Relaxed crystal structures

Mn5Nb2O12 (R-3), relaxed in r2SCAN:
{"group": "R-3", "cell": {"a": 5.072, "c": 27.793}, "sites": [["Mn", "3a", 0, 0, 0], ["Mn", "6c", 0, 0, 0.1504], ["Mn", "6c", 0, 0, 0.2531], ["Nb", "6c", 0, 0, 0.4108], ["O", "18f", 0.3522, 0.0105, 0.0446], ["O", "18f", 0.3852, 0.3657, 0.1215]]}

Mn5Ta2O12 (R-3), relaxed in r2SCAN:
{"group": "R-3", "cell": {"a": 5.068, "c": 27.922}, "sites": [["Mn", "3a", 0, 0, 0], ["Mn", "6c", 0, 0, 0.1509], ["Mn", "6c", 0, 0, 0.2541], ["Ta", "6c", 0, 0, 0.4119], ["O", "18f", 0.3535, 0.0103, 0.0445], ["O", "18f", 0.3844, 0.3671, 0.1212]]}

Mn5As2O12 (R-3), relaxed in r2SCAN:
{"group": "R-3", "cell": {"a": 4.907, "c": 27.877}, "sites": [["Mn", "3a", 0, 0, 0], ["Mn", "6c", 0, 0, 0.1499], ["Mn", "6c", 0, 0, 0.2553], ["As", "6c", 0, 0, 0.414], ["O", "18f", 0.3511, -0.0124, 0.0458], ["O", "18f", 0.3799, 0.3794, 0.1197]]}

Mn5Nb2O12 (R-3), relaxed in PBE+U:
{"group": "R-3", "cell": {"a": 5.161, "c": 28.639}, "sites": [["Mn", "3a", 0, 0, 0], ["Mn", "6c", 0, 0, 0.1502], ["Mn", "6c", 0, 0, 0.2525], ["Nb", "6c", 0, 0, 0.4111], ["O", "18f", 0.356, 0.0064, 0.0457], ["O", "18f", 0.3874, 0.3707, 0.1212]]}
